Relaxed structures from a DFT study of SiBrCl2 adsorbed on Si-terminated Mo3Si(110)

They can include metastable forms and reference structures, such as a clean host or a free molecule. Learned potentials proposed many of the starting structures, and made any amorphous part.

A slab (BrCl2Mo48Si25), relaxed in rev-vdW-DF2 with the first 32 atoms held:
76
Lattice="11.9807 0 0 -3.9936 11.2955 0 0 0 22.5" pbc="T T F"
Si 5.99 0 6
Si 9.984 1.412 6
Si 1.997 2.824 6
Si 5.99 4.236 6
Si -1.997 5.648 6
Si 1.997 7.06 6
Si 5.99 8.472 6
Si -1.997 9.884 6
Mo 0.499 0.706 6.865
Mo 3.494 0.706 6.865
Mo -0.499 3.53 6.865
Mo 8.486 3.53 6.865
Mo 4.493 6.354 6.865
Mo 7.488 6.354 6.865
Mo 0.499 9.178 6.865
Mo 3.494 9.178 6.865
Mo 7.987 0.706 7.729
Mo 5.99 2.118 7.729
Mo 3.994 3.53 7.729
Mo 1.997 4.942 7.729
Mo 0 6.354 7.729
Mo -1.997 7.766 7.729
Mo 7.987 9.178 7.729
Mo 5.99 10.589 7.729
Mo 1.498 2.118 8.594
Mo 10.483 2.118 8.594
Mo 6.489 4.942 8.594
Mo 9.485 4.942 8.594
Mo 2.496 7.766 8.594
Mo 5.491 7.766 8.594
Mo -1.498 10.589 8.594
Mo 1.498 10.589 8.594
Si 0.007 0.01 9.431
Si 3.984 1.403 9.439
Si 7.991 2.833 9.438
Si 0.001 4.221 9.441
Si 3.998 5.654 9.445
Si 7.977 7.05 9.432
Si 0.015 8.482 9.441
Si 3.978 9.874 9.443
Mo 9.418 0.619 10.316
Mo 6.52 0.801 10.32
Mo 5.414 3.462 10.295
Mo 2.577 3.603 10.323
Mo 1.467 6.254 10.322
Mo -1.431 6.439 10.312
Mo -2.556 9.089 10.318
Mo 6.545 9.262 10.318
Mo 7.998 4.952 11.146
Mo 1.993 0.694 11.153
Mo -0.007 2.105 11.151
Mo 9.987 3.528 11.155
Mo 5.987 6.356 11.162
Mo 3.994 7.768 11.172
Mo 1.996 9.183 11.168
Mo -0.006 10.584 11.167
Mo 7.549 2.193 12.083
Mo 0.449 4.852 12.091
Mo 8.44 7.7 12.1
Mo -0.46 7.818 12.115
Mo 4.435 10.535 12.114
Mo 7.53 10.65 12.106
Mo 4.404 2.031 12.227
Mo 3.585 5.053 12.217
Si 5.981 4.15 12.628
Si 6.023 0.083 12.71
Si 9.94 1.345 12.687
Si 2.017 2.873 12.669
Si -1.948 5.707 12.683
Si 1.934 6.997 12.69
Si 6.031 8.539 12.69
Si -2.042 9.82 12.692
Si 4.376 2.505 14.675
Br 3.759 4.87 14.967
Cl 2.938 1.605 15.906
Cl 6.104 2.471 15.869

A slab (BrCl2Mo48Si25), relaxed in rev-vdW-DF2 with the first 32 atoms held:
76
Lattice="11.9807 0 0 -3.9936 11.2955 0 0 0 22.5" pbc="T T F"
Si 5.99 0 6
Si 9.984 1.412 6
Si 1.997 2.824 6
Si 5.99 4.236 6
Si -1.997 5.648 6
Si 1.997 7.06 6
Si 5.99 8.472 6
Si -1.997 9.884 6
Mo 0.499 0.706 6.865
Mo 3.494 0.706 6.865
Mo -0.499 3.53 6.865
Mo 8.486 3.53 6.865
Mo 4.493 6.354 6.865
Mo 7.488 6.354 6.865
Mo 0.499 9.178 6.865
Mo 3.494 9.178 6.865
Mo 7.987 0.706 7.729
Mo 5.99 2.118 7.729
Mo 3.994 3.53 7.729
Mo 1.997 4.942 7.729
Mo 0 6.354 7.729
Mo -1.997 7.766 7.729
Mo 7.987 9.178 7.729
Mo 5.99 10.589 7.729
Mo 1.498 2.118 8.594
Mo 10.483 2.118 8.594
Mo 6.489 4.942 8.594
Mo 9.485 4.942 8.594
Mo 2.496 7.766 8.594
Mo 5.491 7.766 8.594
Mo -1.498 10.589 8.594
Mo 1.498 10.589 8.594
Si 0.001 0.018 9.444
Si 3.993 1.41 9.449
Si 8.003 2.847 9.432
Si -0.003 4.221 9.436
Si 4.011 5.654 9.444
Si 7.974 7.054 9.435
Si 0.004 8.477 9.423
Si 3.993 9.884 9.448
Mo 9.405 0.643 10.33
Mo 6.553 0.795 10.266
Mo 5.455 3.434 10.332
Mo 2.583 3.596 10.327
Mo 1.443 6.262 10.316
Mo -1.435 6.442 10.317
Mo -2.564 9.096 10.316
Mo 6.521 9.284 10.327
Mo 1.994 9.156 11.138
Mo -0.018 10.58 11.142
Mo 1.998 0.711 11.169
Mo 0.007 2.129 11.162
Mo 9.995 3.545 11.16
Mo 7.999 4.959 11.157
Mo 5.999 6.367 11.161
Mo 3.997 7.767 11.168
Mo 0.464 4.882 12.113
Mo 3.568 5.014 12.104
Mo 8.441 7.712 12.112
Mo -0.454 7.83 12.098
Mo 7.533 10.686 12.104
Mo 4.442 2.012 12.211
Mo 7.553 2.221 12.189
Mo 4.405 10.497 12.211
Si 6.017 0.031 12.542
Si 9.939 1.363 12.695
Si 2.052 2.903 12.698
Si 5.962 4.19 12.692
Si -1.949 5.716 12.691
Si 1.958 6.993 12.687
Si 6.047 8.551 12.7
Si -2.048 9.825 12.687
Si 7.104 1.769 14.556
Cl 4.917 1.698 14.967
Br 3.864 10.786 15.048
Cl 7.765 2.755 16.266

A slab (BrCl2Mo48Si25), relaxed in rev-vdW-DF2 with the first 32 atoms held:
76
Lattice="11.9807 0 0 -3.9936 11.2955 0 0 0 22.5" pbc="T T F"
Si 5.99 0 6
Si 9.984 1.412 6
Si 1.997 2.824 6
Si 5.99 4.236 6
Si -1.997 5.648 6
Si 1.997 7.06 6
Si 5.99 8.472 6
Si -1.997 9.884 6
Mo 0.499 0.706 6.865
Mo 3.494 0.706 6.865
Mo -0.499 3.53 6.865
Mo 8.486 3.53 6.865
Mo 4.493 6.354 6.865
Mo 7.488 6.354 6.865
Mo 0.499 9.178 6.865
Mo 3.494 9.178 6.865
Mo 7.987 0.706 7.729
Mo 5.99 2.118 7.729
Mo 3.994 3.53 7.729
Mo 1.997 4.942 7.729
Mo 0 6.354 7.729
Mo -1.997 7.766 7.729
Mo 7.987 9.178 7.729
Mo 5.99 10.589 7.729
Mo 1.498 2.118 8.594
Mo 10.483 2.118 8.594
Mo 6.489 4.942 8.594
Mo 9.485 4.942 8.594
Mo 2.496 7.766 8.594
Mo 5.491 7.766 8.594
Mo -1.498 10.589 8.594
Mo 1.498 10.589 8.594
Si 0.004 0.007 9.446
Si 3.983 1.403 9.432
Si 8.003 2.835 9.442
Si -0.016 4.226 9.444
Si 4 5.656 9.43
Si 7.977 7.051 9.439
Si 0.004 8.482 9.438
Si 3.994 9.869 9.441
Mo 9.453 0.607 10.323
Mo 6.556 0.792 10.312
Mo 5.431 3.442 10.318
Mo 2.551 3.613 10.318
Mo 1.431 6.267 10.316
Mo -1.468 6.449 10.32
Mo -2.573 9.11 10.297
Mo 6.571 9.253 10.323
Mo 3.985 7.751 11.148
Mo 0.012 10.6 11.144
Mo 1.992 0.707 11.165
Mo -0.001 2.119 11.174
Mo 9.984 3.537 11.168
Mo 7.982 4.939 11.169
Mo 5.987 6.343 11.151
Mo 2 9.176 11.154
Mo 4.447 2.053 12.1
Mo 7.527 2.171 12.115
Mo 0.442 4.887 12.114
Mo 3.537 5.002 12.105
Mo -0.437 7.838 12.082
Mo 4.443 10.501 12.092
Mo 8.392 7.688 12.23
Mo 7.573 10.693 12.219
Si -1.997 9.797 12.628
Si 6.04 0.06 12.683
Si 9.921 1.35 12.69
Si 2.038 2.891 12.691
Si 5.945 4.174 12.692
Si -1.964 5.735 12.712
Si 1.953 6.993 12.687
Si 5.995 8.511 12.666
Si 8.265 8.29 14.647
Cl 7.718 10.477 14.835
Br 6.59 7.383 15.907
Cl -2.066 8.258 15.942

A slab (BrCl2Mo48Si25), relaxed in rev-vdW-DF2 with the first 32 atoms held:
76
Lattice="11.9807 0 0 -3.9936 11.2955 0 0 0 22.5" pbc="T T F"
Si 5.99 0 6
Si 9.984 1.412 6
Si 1.997 2.824 6
Si 5.99 4.236 6
Si -1.997 5.648 6
Si 1.997 7.06 6
Si 5.99 8.472 6
Si -1.997 9.884 6
Mo 0.499 0.706 6.865
Mo 3.494 0.706 6.865
Mo -0.499 3.53 6.865
Mo 8.486 3.53 6.865
Mo 4.493 6.354 6.865
Mo 7.488 6.354 6.865
Mo 0.499 9.178 6.865
Mo 3.494 9.178 6.865
Mo 7.987 0.706 7.729
Mo 5.99 2.118 7.729
Mo 3.994 3.53 7.729
Mo 1.997 4.942 7.729
Mo 0 6.354 7.729
Mo -1.997 7.766 7.729
Mo 7.987 9.178 7.729
Mo 5.99 10.589 7.729
Mo 1.498 2.118 8.594
Mo 10.483 2.118 8.594
Mo 6.489 4.942 8.594
Mo 9.485 4.942 8.594
Mo 2.496 7.766 8.594
Mo 5.491 7.766 8.594
Mo -1.498 10.589 8.594
Mo 1.498 10.589 8.594
Si 0.016 0.01 9.444
Si 3.978 1.401 9.442
Si 7.997 2.833 9.433
Si -0.005 4.229 9.446
Si 3.993 5.662 9.441
Si 7.983 7.05 9.438
Si 0.01 8.48 9.439
Si 3.987 9.875 9.43
Mo 9.43 0.622 10.318
Mo 6.55 0.794 10.318
Mo 5.424 3.444 10.312
Mo 2.527 3.629 10.322
Mo 1.417 6.279 10.323
Mo -1.421 6.421 10.297
Mo -2.525 9.082 10.32
Mo 6.557 9.265 10.316
Mo 7.975 4.931 11.144
Mo 4.003 7.78 11.148
Mo 1.997 0.699 11.168
Mo 0.001 2.117 11.174
Mo 9.988 3.529 11.165
Mo 5.987 6.355 11.155
Mo 2.001 9.189 11.151
Mo 0.005 10.593 11.169
Mo 4.454 2.065 12.115
Mo 7.533 2.183 12.1
Mo 3.544 5.03 12.092
Mo 8.425 7.693 12.083
Mo 4.451 10.529 12.106
Mo 7.546 10.644 12.115
Mo 0.414 4.84 12.219
Mo -0.403 7.844 12.229
Si -1.996 5.735 12.628
Si 6.036 0.062 12.692
Si 9.943 1.345 12.691
Si 2.06 2.886 12.69
Si 5.941 4.176 12.683
Si 1.993 7.02 12.665
Si 6.034 8.538 12.686
Si -2.029 9.797 12.712
Si -0.263 7.249 14.648
Cl 0.267 5.057 14.836
Br 1.429 8.144 15.893
Cl -1.902 7.298 15.954
